Relaxed point defects in BaAs2S4 (P21/c)

Each is one defect in a periodic cell, named by the atoms that it adds and removes. Nearby atoms may have rearranged, and its site needn't be the most stable one. Unless it was free, the lattice is the bulk crystal's, which may come from another functional.

Ba in place of one S atom (As32Ba17S63, charge -4), loosely relaxed in r2SCAN+rVV10:
112
Lattice="8.8167 -8.1184 0.0001 8.8167 8.1184 0.0001 -4.1133 0 19.4189" pbc="T T T"
As 11.922 -5.229 0.016
As 5.725 -2.784 0.085
As 14.539 -2.724 0.063
As 8.445 2.521 0.437
S 7.429 6.87 0.628
S 3.965 -1.478 0.946
S 7.45 -1.492 0.905
S 12.822 -1.455 0.995
S 5.712 -4.538 1.426
S 9.925 -3.967 1.436
S 9.662 4.091 1.451
S 5.884 3.744 1.559
As 5.057 0.04 2.271
As 13.916 0.066 2.314
As 1.16 -0.154 2.509
As 10.047 -0.235 2.474
S 11.925 1.13 2.888
S 3.117 1.173 2.869
S 8.449 1.243 2.851
S 8.404 -6.856 2.964
Ba 3.404 -3.715 3.402
Ba 12.297 -3.639 3.536
Ba 7.764 -3.678 3.565
Ba 7.768 4.524 3.891
S 5.46 -1.179 4.108
S 14.336 -1.162 4.142
S 1.257 -1.419 4.398
S 10.04 -1.398 4.405
S 5.533 -5.56 4.972
S 5.567 2.654 5.291
S 10.159 -5.202 5.405
S 10.106 2.837 5.427
Ba 7.805 0.4 5.878
Ba 7.852 -7.652 5.951
Ba 3.339 0.424 6.09
Ba 12.235 0.415 6.098
S 3.582 -2.854 6.501
S 7.196 -2.85 6.453
S 12.476 -2.799 6.682
S 7.166 5.468 6.744
As 5.496 -4.254 6.903
As 5.597 4.016 7.15
As 10.546 -3.966 7.24
As 10.514 4.167 7.184
S 1.12 -0.406 8.225
S 9.904 -0.358 8.173
S 5.725 -0.287 8.234
S 14.624 0.049 8.339
S 8.136 -5.49 8.476
S 7.997 2.565 8.515
S 2.826 2.665 8.569
S 11.659 2.7 8.568
As 6.335 -2.491 8.792
As 9.837 1.535 9.389
As 6.201 -6.272 9.503
As 1.033 1.411 9.498
As 6.335 1.441 9.657
As 12.596 -1.205 10.015
As 7.369 6.408 9.967
As 3.508 -1.329 10.062
Ba 8.199 -1.098 10.712
S 5.406 5.592 10.936
S 1.763 -2.644 10.966
S 10.865 -2.602 10.987
S 5.3 -2.351 11.103
S -1.115 0.055 11.185
S 3.458 0.526 11.274
S 12.447 0.529 11.384
As 3.022 -4.096 12.2
As 7.937 -4.07 12.214
As 3.061 3.978 12.309
As 8.002 4.112 12.341
S 6.401 2.64 12.633
S 6.322 -5.395 12.731
S 1.07 2.876 12.845
S 9.95 2.813 12.868
Ba 1.268 -0.403 13.331
Ba 5.503 -0.33 13.589
Ba 5.736 7.698 13.569
Ba 10.39 -0.305 13.692
S 7.975 -2.465 13.847
S 3.376 -2.848 14.042
S 3.473 5.214 14.148
S 7.932 5.426 14.219
S 3.394 1.471 15.093
S 7.987 1.125 15.243
S -0.781 1.212 15.295
S 12.392 1.531 15.287
Ba 5.846 -4.369 15.57
Ba 5.842 3.477 15.625
Ba 1.236 3.719 15.988
Ba 10.106 3.735 15.981
S 5.079 -1.257 16.497
S 10.064 -1.324 16.549
S 1.584 -1.126 16.53
S 5.014 7.1 16.801
As 3.491 0.171 16.968
As 8.305 -0.1 17.136
As -0.322 0.061 17.185
As 12.144 0.426 17.267
S 7.714 -3.565 17.942
S 7.707 4.504 17.888
S 3.968 -4.08 18.002
S 3.906 4.149 17.997
S 9.518 1.487 18.372
S 0.818 1.587 18.428
S 6.28 -6.697 18.563
S 6.047 1.415 18.683
As 5.099 5.854 18.901
As 4.211 -5.984 19.204
As 5.254 -2.494 19.304
As 7.81 2.781 19.316

Ba in place of one S atom (As32Ba17S63, charge +3, atomic moments summing to 0.5 μB), loosely relaxed in r2SCAN+rVV10:
112
Lattice="8.8167 -8.1184 0.0001 8.8167 8.1184 0.0001 -4.1133 0 19.4189" pbc="T T T"
As 14.367 -2.899 0.109
As 5.684 -2.793 0.139
S 15.983 -1.297 0.288
As 8.349 -5.542 0.447
As 8.421 2.451 0.453
S 12.699 -1.542 1.026
S 4.007 -1.457 1.11
S 7.308 -1.388 1.054
S 9.563 4.114 1.432
S 5.905 -4.516 1.539
S 9.75 -4.176 1.533
S 5.825 3.701 1.714
As 5.739 -0.2 2.179
As 13.867 0.006 2.285
As 10.103 -0.245 2.537
Ba 2.62 1.081 2.495
As 8.934 7.133 2.52
S 8.307 -7.011 2.776
S 8.439 1.208 2.86
S 11.945 1.118 2.985
Ba 3.462 -3.745 3.529
Ba 12.374 -3.401 3.697
Ba 7.786 -3.599 3.945
Ba 7.817 4.342 4.052
S 5.606 -1.176 4.172
S 14.407 -1.118 4.167
S 1.46 -1.284 4.38
S 10.056 -1.383 4.501
S 5.609 -5.497 5.313
S 10.329 -5.436 5.331
S 5.453 2.551 5.267
S 10.2 2.804 5.559
Ba 7.933 -7.639 5.883
Ba 7.909 0.488 5.93
Ba 12.237 0.359 6.263
Ba 3.475 0.203 6.546
S 3.7 -2.977 6.757
S 12.452 -2.971 6.872
S 7.157 -2.809 6.917
S 7.041 5.277 6.881
As 5.572 -4.307 7.243
As 5.482 3.759 7.223
As 10.551 -4.212 7.274
As 10.574 4.04 7.412
S 0.921 -0.491 8.201
S 9.813 -0.399 8.227
S 14.811 -0.059 8.283
S 6.044 -0.01 8.348
S 2.792 2.497 8.709
S 11.677 2.562 8.752
S 8.174 -5.464 8.953
S 8.209 2.735 9.03
As 7.157 6.423 9.342
As 7.208 -1.643 9.374
As 1.03 1.227 9.62
As 9.927 1.307 9.661
As 12.479 -1.284 9.792
As 3.697 -1.254 9.858
As 6.371 -6.51 10.056
As 6.439 1.701 10.149
S 5.363 5.401 10.442
S 5.397 -2.668 10.485
S 1.936 -2.517 10.718
S 10.725 -2.542 10.685
S -1.249 -0.019 11.1
S 7.617 0.035 11.143
S 12.593 0.416 11.233
S 3.778 0.459 11.279
As 3.026 -4.021 12.043
As 3.035 4.072 11.975
As 8.044 -3.856 12.155
As 8.057 4.326 12.196
S 6.468 -5.368 12.479
S 6.478 2.811 12.533
S 1.103 2.923 12.595
S 9.905 2.97 12.647
Ba 1.342 -0.33 13.223
Ba 10.147 -0.33 13.19
Ba 5.695 -0.491 13.509
Ba 5.652 7.607 13.527
S 3.387 -2.809 13.92
S 3.425 5.26 13.857
S 7.959 -2.661 14.088
S 7.985 5.506 14.137
S 12.233 1.382 14.972
S 3.505 1.335 15.124
S -0.798 1.232 15.184
S 7.998 1.232 15.212
Ba 5.671 -4.572 15.346
Ba 5.781 3.598 15.517
Ba 1.316 3.779 15.722
Ba 10.047 3.725 15.856
S 10.307 -1.104 16.439
S 5.107 -1.276 16.583
S 1.554 -1.096 16.573
S 4.971 6.865 16.577
As 12.148 0.232 16.915
As 3.397 0.222 17.049
As -0.413 0.101 17.057
As 8.402 0.079 17.083
S 7.422 -3.417 17.697
S 7.628 4.522 17.875
S 3.816 3.998 17.968
S 3.918 -3.941 18.05
S 0.672 1.745 18.283
S 9.521 1.578 18.405
As 5.492 -2.403 18.599
S 6.122 -6.682 18.694
S 6.083 1.373 18.799
As 4.979 5.723 18.836
As 7.725 -5.184 19.173
As 7.772 2.839 19.332

Ba in place of one S atom (As32Ba17S63, charge +1, atomic moments summing to 0.6 μB), loosely relaxed in r2SCAN+rVV10:
112
Lattice="8.8167 -8.1184 0.0001 8.8167 8.1184 0.0001 -4.1133 0 19.4189" pbc="T T T"
As 9.087 5.652 0.14
As 5.672 -2.801 0.16
As 14.252 -3.037 0.292
As 8.535 -5.667 0.588
S 12.592 -1.56 1.117
S 4.077 -1.398 1.088
S 7.097 6.413 1.061
S 7.399 -1.478 1.152
S 9.863 -4.116 1.539
S 9.671 3.957 1.451
S 5.772 -4.532 1.554
S 5.508 3.494 1.87
As 1.039 -0.765 2.213
As 5.867 -0.178 2.173
As 13.735 0.05 2.319
As 9.931 -0.179 2.622
Ba 3.024 1.476 2.621
S 8.569 -7.036 2.669
S 8.288 1.252 2.946
S 11.826 1.18 3.016
Ba 3.433 -3.67 3.524
Ba 12.271 -3.233 3.828
Ba 7.743 4.518 3.829
Ba 7.738 -3.542 3.867
S 5.568 -1.111 4.196
S 14.307 -1.015 4.237
S 1.3 -1.408 4.374
S 9.94 -1.331 4.601
S 5.573 -5.449 5.308
S 5.344 2.603 5.268
S 10.261 -5.374 5.368
S 10.108 2.882 5.548
Ba 7.892 -7.611 5.768
Ba 7.833 0.595 5.957
Ba 12.155 0.441 6.258
Ba 3.424 0.193 6.516
S 3.662 -2.955 6.778
S 7.002 5.238 6.817
S 7.129 -2.796 6.911
S 12.39 -2.925 6.964
As 5.416 3.77 7.234
As 5.544 -4.287 7.251
As 10.495 -4.193 7.328
As 10.507 4.087 7.399
S 0.85 -0.487 8.109
S 9.756 -0.352 8.228
S 14.787 -0.054 8.209
S 5.976 0.04 8.359
S 2.755 2.475 8.713
S 11.617 2.599 8.739
S 8.157 -5.473 8.957
S 8.172 2.774 9.094
As 7.131 6.414 9.233
As 7.169 -1.601 9.322
As 0.986 1.185 9.589
As 9.891 1.334 9.684
As 12.47 -1.257 9.768
As 3.675 -1.209 9.857
As 6.345 -6.532 10.06
As 6.415 1.732 10.241
S 5.365 -2.646 10.436
S 5.345 5.398 10.364
S 1.909 -2.481 10.702
S 10.731 -2.525 10.676
S -1.263 -0.054 11.053
S 7.62 0.045 11.155
S 12.607 0.421 11.233
S 3.781 0.47 11.316
As 3.055 4.07 11.946
As 3.016 -3.996 12.007
As 8.061 -3.851 12.081
As 8.062 4.328 12.216
S 6.471 -5.355 12.407
S 1.109 2.918 12.534
S 6.459 2.834 12.585
S 9.919 2.972 12.645
Ba 10.195 -0.353 13.232
Ba 1.341 -0.323 13.241
Ba 5.727 -0.436 13.544
Ba 5.664 7.594 13.544
S 3.451 5.222 13.836
S 3.403 -2.79 13.871
S 7.974 -2.673 14.016
S 8.009 5.479 14.151
S 12.267 1.37 14.97
S -0.83 1.24 15.12
S 3.525 1.37 15.12
S 8.108 1.191 15.191
Ba 5.656 -4.553 15.299
Ba 5.814 3.625 15.714
Ba 1.325 3.738 15.701
Ba 10.129 3.704 15.897
S 5.161 -1.296 16.499
S 10.445 -1.206 16.491
S 1.445 -1.127 16.464
S 5.149 6.812 16.521
As 12.364 0.123 16.89
As -0.474 0.03 16.971
As 8.532 -0.012 17.047
As 3.409 0.177 17.004
S 7.449 -3.47 17.597
S 3.96 -4.003 17.994
S 7.839 4.542 17.973
S 3.704 4 18.052
S 0.673 1.673 18.19
S 6.126 1.441 18.334
S 9.601 1.491 18.376
As 5.475 -2.466 18.503
S 6.176 -6.76 18.792
As 7.79 -5.202 19.088
As 4.185 2.206 19.282
As 7.804 2.758 19.284

Ba in place of one S atom (As32Ba17S63, charge -1, atomic moments summing to 0.6 μB), loosely relaxed in r2SCAN+rVV10:
112
Lattice="8.8167 -8.1184 0.0001 8.8167 8.1184 0.0001 -4.1133 0 19.4189" pbc="T T T"
As 8.353 2.488 0.091
As 8.397 -5.379 0.306
As 5.497 5.119 0.342
As 9.126 5.894 0.412
S 7.49 -1.123 0.518
S 12.621 -1.567 1.188
S 4.166 -1.452 1.181
S 7.086 6.506 1.192
S 6.05 -4.324 1.426
S 9.735 -4.007 1.459
S 9.521 3.984 1.556
Ba 2.949 1.625 1.8
S 5.564 3.467 1.86
As 13.76 0.004 2.424
As 1.232 -0.85 2.474
As 5.57 -0.188 2.535
As 9.881 -0.142 2.542
S 8.649 -7.25 2.584
S 11.839 1.134 3.018
S 8.293 1.296 3.004
Ba 3.495 -3.838 3.57
Ba 12.249 -3.391 3.899
Ba 7.824 -3.692 3.953
Ba 7.626 4.355 4.047
S 14.264 -1.122 4.326
S 5.604 -1.355 4.374
S 9.938 -1.354 4.442
S 1.182 -1.727 4.521
S 5.606 -5.553 5.271
S 10.242 -5.491 5.257
S 5.391 2.492 5.46
S 10.178 2.815 5.542
Ba 7.903 -7.688 5.738
Ba 7.912 0.51 6.014
Ba 12.136 0.364 6.301
Ba 3.402 0.15 6.39
S 3.745 -3.016 6.763
S 11.99 -2.795 6.841
S 7.235 -2.844 6.869
S 6.956 5.019 7.033
As 5.665 -4.309 7.214
As 10.366 -4.226 7.228
As 10.599 4.01 7.417
As 5.267 3.584 7.484
S 0.87 -0.564 8.06
S 14.823 -0.147 8.207
S 9.802 -0.452 8.312
S 6.006 0.013 8.351
S 2.768 2.42 8.597
S 11.688 2.514 8.74
S 8.321 2.681 8.781
S 8.156 -5.558 8.937
As 7.145 6.268 9.175
As 1.031 1.136 9.52
As 6.263 1.97 9.454
As 7.308 -1.538 9.704
As 12.477 -1.344 9.748
As 9.868 1.263 9.732
As 3.685 -1.215 9.924
As 6.399 -6.646 10.066
S 5.352 5.288 10.331
S 5.372 -2.573 10.655
S 10.77 -2.607 10.686
S 1.893 -2.532 10.737
S -1.229 -0.122 11.105
S 7.795 -0.019 11.217
S 12.623 0.317 11.238
S 3.743 0.493 11.314
As 8.065 -3.866 12.042
As 3.099 4.027 11.976
As 2.981 -4.028 12.07
As 7.902 4.231 12.317
S 6.469 -5.359 12.407
S 1.121 2.905 12.517
S 9.879 2.945 12.698
S 6.357 2.789 12.785
Ba 1.33 -0.341 13.165
Ba 10.219 -0.381 13.253
Ba 5.752 -0.408 13.461
Ba 5.683 7.627 13.572
S 3.474 5.248 13.846
S 3.379 -2.794 13.929
S 7.99 -2.685 13.966
S 8.002 5.52 14.213
S 3.496 1.445 14.953
S 12.262 1.407 15.009
S -0.788 1.271 15.093
Ba 5.713 -4.552 15.303
S 8.105 1.189 15.281
Ba 5.786 3.684 15.721
Ba 1.343 3.782 15.661
Ba 10.085 3.724 15.859
S 1.515 -1.013 16.47
S 10.467 -1.152 16.615
S 4.946 -1.1 16.591
S 5.161 6.884 16.571
As 12.381 0.193 16.935
As 3.283 0.412 16.912
As -0.462 0.15 16.984
As 8.542 0.041 17.15
S 7.654 -3.213 17.256
S 3.928 -3.867 17.937
S 7.805 4.602 17.969
S 3.673 4.062 18.07
S 0.676 1.763 18.203
S 6.157 -6.377 18.335
S 6.155 1.539 18.534
S 9.641 1.582 18.454
As 7.774 -4.796 18.696
As 5.1 -2.066 18.722
As 7.877 2.866 19.317
As 1.667 -2.621 19.395

Ba in place of one S atom (As32Ba17S63, charge -3, atomic moments summing to 0.5 μB), relaxed in r2SCAN+rVV10:
112
Lattice="8.8167 -8.1184 0.0001 8.8167 8.1184 0.0001 -4.1133 0 19.4189" pbc="T T T"
As 11.917 -5.233 0.01
As 5.731 -2.781 0.079
As 14.537 -2.721 0.074
As 8.437 2.528 0.439
S 7.42 6.88 0.628
S 3.973 -1.476 0.95
S 7.453 -1.489 0.903
S 12.816 -1.456 1.007
S 5.716 -4.532 1.426
S 9.924 -3.966 1.431
S 9.649 4.103 1.456
S 5.886 3.751 1.574
As 5.063 0.042 2.276
As 13.915 0.063 2.318
As 1.178 -0.165 2.526
As 10.039 -0.227 2.488
S 11.925 1.133 2.89
S 3.121 1.173 2.884
S 8.45 1.256 2.871
S 8.428 -6.853 2.956
Ba 3.394 -3.71 3.387
Ba 12.291 -3.64 3.537
Ba 7.771 -3.655 3.557
Ba 7.77 4.527 3.905
S 5.467 -1.184 4.111
S 14.337 -1.162 4.156
S 1.254 -1.417 4.439
S 10.039 -1.398 4.42
S 5.533 -5.559 4.976
S 5.563 2.664 5.317
S 10.144 -5.211 5.434
S 10.116 2.831 5.448
Ba 7.861 -7.635 5.913
Ba 7.805 0.402 5.88
Ba 3.352 0.41 6.089
Ba 12.221 0.398 6.076
S 3.638 -2.893 6.505
S 7.2 -2.861 6.469
S 12.455 -2.809 6.705
S 7.129 5.463 6.781
As 5.518 -4.277 6.9
As 5.564 3.992 7.183
As 10.549 4.143 7.203
As 10.529 -3.971 7.26
S 1.081 -0.39 8.236
S 9.908 -0.361 8.179
S 5.74 -0.277 8.242
S 14.679 0.006 8.352
S 8.019 2.569 8.541
S 8.088 -5.469 8.6
S 2.821 2.655 8.587
S 11.671 2.68 8.597
As 6.339 -2.484 8.803
As 9.843 1.517 9.412
As 1.07 1.405 9.533
As 6.27 -6.369 9.678
As 6.354 1.44 9.676
As 7.307 6.48 9.775
As 3.515 -1.323 10.038
As 12.565 -1.229 9.998
Ba 8.203 -1.116 10.695
S 5.445 5.556 10.816
S 1.748 -2.61 10.936
S 10.872 -2.611 10.956
S 5.273 -2.346 11.11
S -1.172 0.079 11.152
S 3.442 0.538 11.244
S 12.493 0.497 11.38
As 2.982 -4.07 12.17
As 7.987 -4.049 12.188
As 3.077 3.986 12.306
As 7.971 4.131 12.325
S 6.375 2.667 12.633
S 6.372 -5.392 12.687
S 9.888 2.835 12.824
S 1.09 2.88 12.844
Ba 1.265 -0.391 13.354
Ba 5.5 -0.311 13.585
Ba 5.722 7.693 13.625
Ba 10.399 -0.296 13.704
S 7.978 -2.471 13.835
S 3.361 -2.845 14.014
S 3.485 5.225 14.13
S 7.925 5.426 14.208
S 3.394 1.471 15.073
S 7.987 1.133 15.233
S -0.78 1.215 15.284
S 12.385 1.538 15.266
Ba 5.842 -4.381 15.557
Ba 5.83 3.478 15.645
Ba 1.243 3.72 16.003
Ba 10.107 3.736 15.983
S 5.079 -1.265 16.473
S 10.058 -1.321 16.541
S 1.589 -1.128 16.519
S 5.008 7.101 16.796
As 3.497 0.17 16.952
As 8.298 -0.099 17.127
As -0.319 0.059 17.178
As 12.141 0.431 17.255
S 7.702 -3.574 17.93
S 7.71 4.511 17.883
S 3.974 -4.083 17.982
S 3.906 4.154 18.01
S 9.514 1.488 18.361
S 0.817 1.586 18.42
S 6.284 -6.715 18.566
S 6.041 1.423 18.68
As 5.096 5.861 18.917
As 4.219 -5.984 19.186
As 5.255 -2.5 19.294
As 7.807 2.782 19.307

Ba in place of one As atom (As31Ba17S64, charge -1), loosely relaxed in r2SCAN+rVV10:
112
Lattice="8.8167 -8.1184 0.0001 8.8167 8.1184 0.0001 -4.1133 0 19.4189" pbc="T T T"
As 14.547 -2.771 0.11
As 8.476 -5.504 0.173
As 5.712 -2.686 0.218
As 8.377 2.496 0.379
S 7.423 6.805 0.724
S 3.85 -1.514 1.134
S 12.818 -1.536 1.12
S 7.187 -1.353 1.259
S 9.619 4.075 1.407
S 5.676 -4.542 1.494
S 9.799 -4.199 1.463
S 5.864 3.643 1.544
As 5.134 -0.091 2.365
As 13.926 -0.002 2.442
As 1.133 -0.131 2.604
As 10.11 -0.149 2.652
S 8.499 1.327 2.907
S 8.263 -6.897 2.986
S 3.04 1.11 3.007
S 11.984 1.162 3.047
Ba 12.185 -3.833 3.558
Ba 3.392 -3.675 3.578
Ba 7.709 -3.64 3.724
Ba 7.737 4.526 3.919
S 5.442 -1.238 4.29
S 14.265 -1.248 4.261
S 1.182 -1.458 4.503
S 10.044 -1.44 4.484
S 5.51 -5.48 5.326
S 5.522 2.632 5.332
S 10.038 -5.251 5.581
S 10.084 2.829 5.552
Ba 7.816 0.438 5.826
Ba 7.84 -7.655 5.886
Ba 3.298 0.335 6.148
Ba 12.17 0.318 6.235
S 12.413 -2.958 6.8
S 3.606 -2.948 6.797
S 7.067 -2.83 6.874
S 7.045 5.302 6.917
As 5.458 -4.312 7.247
As 5.447 3.811 7.265
As 10.454 -4.065 7.428
As 10.492 4.026 7.406
S 9.723 -0.421 8.143
S 0.922 -0.405 8.21
S 5.933 -0.009 8.276
S 14.74 0.011 8.326
S 2.765 2.542 8.726
S 11.613 2.515 8.708
S 8.173 2.701 9.019
S 8.132 -5.4 9.079
As 7.134 -1.693 9.199
As 7.119 6.475 9.283
As 9.866 1.247 9.616
As 3.626 -1.31 9.739
As 1.04 1.281 9.661
As 12.472 -1.261 9.813
As 6.413 1.622 10.112
As 6.37 -6.453 10.202
S 5.366 -2.711 10.373
S 5.344 5.402 10.393
S 1.892 -2.578 10.665
S 10.723 -2.529 10.716
S 7.639 -0.01 11.073
S -1.263 -0.012 11.153
S 3.722 0.398 11.169
S 12.605 0.395 11.3
As 3.011 -4.093 11.971
As 3.03 4.074 12.005
As 8.038 -3.821 12.183
As 8.032 4.272 12.198
S 6.423 2.796 12.546
S 6.448 -5.315 12.56
S 1.087 2.939 12.611
S 9.887 2.912 12.625
Ba 1.347 -0.368 13.17
Ba 10.169 -0.353 13.224
Ba 5.668 -0.5 13.382
Ba 5.686 7.613 13.606
S 3.428 -2.893 13.81
S 3.442 5.25 13.88
S 7.986 -2.651 14.114
S 7.999 5.447 14.135
S 3.485 1.441 14.865
S 12.298 1.375 14.951
S -0.741 1.189 15.162
S 8.053 1.195 15.184
Ba 5.77 -4.565 15.621
Ba 5.82 3.546 15.579
Ba 1.327 3.685 15.792
Ba 10.17 3.692 15.905
S 5.063 -1.296 16.217
S 1.609 -1.162 16.342
S 10.373 -1.146 16.457
S 4.984 6.811 16.578
As 3.49 0.161 16.732
As 12.235 0.223 16.899
As -0.313 -0.017 17.016
As 8.45 0.009 17.035
S 7.859 -3.669 17.814
S 7.759 4.481 17.868
S 3.816 -4.026 17.987
S 3.875 4.115 18.032
S 0.821 1.471 18.309
S 6.143 -6.673 18.428
S 9.553 1.471 18.386
S 6.029 1.467 18.546
Ba 5.793 -1.724 19.119
As 5.081 5.776 19.053
As -0.966 2.705 19.248
As 7.84 2.783 19.289

As in place of one S atom (As33Ba16S63, charge -1), relaxed in r2SCAN+rVV10:
112
Lattice="8.8167 -8.1184 0.0001 8.8167 8.1184 0.0001 -4.1133 0 19.4189" pbc="T T T"
As 5.699 -2.784 0.043
As 14.537 -2.827 0.109
As 8.446 -5.705 0.422
As 8.433 2.382 0.47
S 7.411 -1.348 0.632
S 7.411 6.756 0.651
S 12.785 -1.561 1.005
S 3.956 -1.525 0.962
S 9.644 -4.051 1.386
S 9.607 4.057 1.43
S 5.825 -4.465 1.496
S 5.866 3.638 1.597
As 13.901 -0.052 2.319
As 5.082 -0.015 2.272
As 10.106 -0.266 2.466
As 1.285 -0.246 2.458
S 8.496 -6.879 2.797
S 8.504 1.228 2.819
S 3.139 1.105 2.918
S 11.963 1.079 2.929
Ba 12.228 -3.754 3.531
Ba 3.412 -3.75 3.498
Ba 7.727 -3.631 3.808
Ba 7.755 4.486 3.935
S 5.492 -1.209 4.117
S 14.296 -1.245 4.181
S 1.227 -1.423 4.389
S 10.047 -1.449 4.388
S 5.529 -5.517 5.221
S 5.526 2.623 5.319
S 10.101 -5.306 5.496
S 10.116 2.83 5.48
Ba 7.827 -7.655 5.809
Ba 7.842 0.423 5.851
Ba 3.365 0.3 6.187
Ba 12.144 0.345 6.205
S 3.685 -2.915 6.647
S 7.165 -2.787 6.68
S 12.395 -2.947 6.755
S 7.023 5.353 6.878
As 5.562 -4.222 7.118
As 5.444 3.842 7.234
As 10.458 -4.097 7.36
As 10.601 4.003 7.375
S 0.911 -0.4 8.133
S 9.704 -0.477 8.171
S 5.953 -0.037 8.313
S 14.766 0.032 8.299
S 11.7 2.513 8.601
S 2.776 2.542 8.689
S 8.158 2.71 8.926
S 8.147 -5.388 9.034
As 7.121 6.477 9.281
As 7.191 -1.596 9.433
As 1.036 1.275 9.597
As 9.726 1.183 9.679
As 12.451 -1.218 9.835
As 3.678 -1.262 9.879
As 6.333 1.711 10.018
As 6.376 -6.45 10.125
S 5.337 5.427 10.369
S 5.349 -2.624 10.621
S 10.72 -2.504 10.749
S 1.892 -2.519 10.754
S -1.264 0.007 11.128
As 7.723 0.08 11.143
S 12.592 0.421 11.329
S 3.739 0.475 11.282
As 3.006 -4.032 12.04
As 3.033 4.106 12.041
As 8.042 -3.801 12.226
As 8.021 4.289 12.209
S 6.414 2.825 12.55
S 6.466 -5.315 12.564
S 9.882 2.935 12.666
S 1.094 2.973 12.663
Ba 1.333 -0.309 13.224
Ba 10.213 -0.335 13.338
Ba 5.649 -0.482 13.566
Ba 5.693 7.666 13.612
S 3.389 -2.845 13.922
S 3.444 5.28 13.919
S 7.992 5.491 14.147
S 7.995 -2.63 14.168
S 3.464 1.432 15.009
S 12.3 1.435 15.052
S -0.777 1.24 15.242
S 8.034 1.212 15.257
Ba 5.781 -4.505 15.521
Ba 5.785 3.588 15.525
Ba 1.308 3.745 15.904
Ba 10.104 3.738 15.9
S 1.554 -1.094 16.463
S 10.383 -1.109 16.536
S 5.015 -1.238 16.582
S 5.021 6.867 16.603
As 3.41 0.247 16.937
As 12.249 0.241 16.978
As -0.378 0.04 17.101
As 8.427 0.023 17.12
S 7.672 -3.65 17.836
S 7.667 4.446 17.86
S 3.897 -4.066 17.975
S 3.9 4.029 17.994
S 0.746 1.544 18.406
S 9.547 1.525 18.429
S 6.117 -6.767 18.742
S 6.102 1.326 18.778
As 5.075 -2.4 18.949
As 5.076 5.683 18.979
As -1.009 2.808 19.314
As 7.8 2.783 19.34

As in place of one Ba atom (As33Ba15S64, charge +1), loosely relaxed in r2SCAN+rVV10:
112
Lattice="8.8167 -8.1184 0.0001 8.8167 8.1184 0.0001 -4.1133 0 19.4189" pbc="T T T"
As 5.682 -2.761 0.095
As 5.747 5.306 0.072
As 8.44 -5.639 0.415
As 8.466 2.42 0.487
S 7.393 -1.305 0.649
S 7.422 6.786 0.627
S 12.788 -1.559 0.935
S 3.912 -1.535 1.031
S 5.865 -4.441 1.545
S 9.615 -4.029 1.456
S 9.648 4.102 1.451
S 5.92 3.658 1.572
As 13.907 -0.105 2.323
As 5.024 -0.031 2.341
As 10.111 -0.267 2.474
As 1.13 -0.143 2.65
S 8.534 1.249 2.833
S 11.975 1.065 2.914
S 3.074 1.086 3.034
S 8.352 -6.839 3.077
Ba 12.237 -3.753 3.388
Ba 3.457 -3.812 3.515
Ba 7.726 -3.605 3.904
Ba 7.742 4.63 3.915
S 14.23 -1.32 4.157
S 5.475 -1.242 4.175
S 10.073 -1.463 4.406
S 0.989 -1.019 4.828
S 5.552 2.608 5.231
S 5.612 -5.525 5.281
S 10.113 2.876 5.506
S 10.038 -5.501 5.6
Ba 7.907 0.453 5.803
As -0.211 0.753 5.858
Ba 12.273 0.28 6.151
Ba 3.549 0.271 6.285
S 12.247 -3.158 6.713
S 3.66 -2.96 6.725
S 7.132 -2.817 6.89
S 6.824 5.284 6.868
As 5.535 -4.339 7.18
As 5.353 3.686 7.208
As 10.537 4.061 7.368
As 10.397 -4.225 7.579
S 0.758 -0.292 7.79
S 9.78 -0.363 8.146
S 14.868 -0.014 8.183
S 6.03 0.048 8.29
S 11.647 2.561 8.685
S 2.748 2.427 8.828
S 8.164 -5.444 9.083
S 8.198 2.766 9.075
As 7.082 6.321 9.12
As 7.163 -1.611 9.298
As 0.924 1.177 9.566
As 9.914 1.309 9.616
As 12.472 -1.322 9.681
As 3.652 -1.158 9.844
As 6.292 -6.665 10.078
As 6.438 1.716 10.19
S 5.34 5.297 10.216
S 5.326 -2.629 10.355
S 10.72 -2.551 10.619
S 1.91 -2.452 10.703
S -1.283 -0.109 11.099
S 7.59 0.017 11.145
S 12.644 0.328 11.175
S 3.815 0.469 11.341
As 3.031 -3.972 12.018
As 2.997 4.066 11.98
As 7.964 -3.859 12.156
As 8.08 4.339 12.184
S 6.367 -5.326 12.542
S 6.489 2.83 12.523
S 1.059 2.928 12.566
S 9.928 2.987 12.64
Ba 1.334 -0.301 13.246
Ba 10.175 -0.321 13.202
Ba 5.702 -0.461 13.636
Ba 5.685 7.689 13.6
S 3.392 5.276 13.833
S 3.416 -2.807 13.896
S 7.998 -2.655 14.088
S 7.993 5.499 14.126
S 3.476 1.416 15.041
S 12.274 1.428 14.991
S -0.788 1.247 15.243
S 8.047 1.23 15.225
Ba 5.767 -4.511 15.511
Ba 5.775 3.616 15.513
Ba 1.295 3.744 15.885
Ba 10.106 3.738 15.891
S 1.528 -1.088 16.494
S 10.369 -1.108 16.456
S 4.951 -1.294 16.634
S 5.016 6.86 16.573
As 12.229 0.229 16.92
As 3.379 0.247 16.975
As 8.44 0.035 17.094
As -0.407 0.054 17.108
S 7.65 -3.658 17.84
S 7.674 4.456 17.847
S 3.914 -4.083 18.048
S 3.93 4.04 18.009
S 0.733 1.543 18.426
S 9.572 1.532 18.402
S 6.11 -6.775 18.827
S 6.117 1.336 18.792
As 5.074 -2.35 18.985
As 5.101 5.71 18.968
As -1.005 2.815 19.324
As 7.824 2.788 19.32
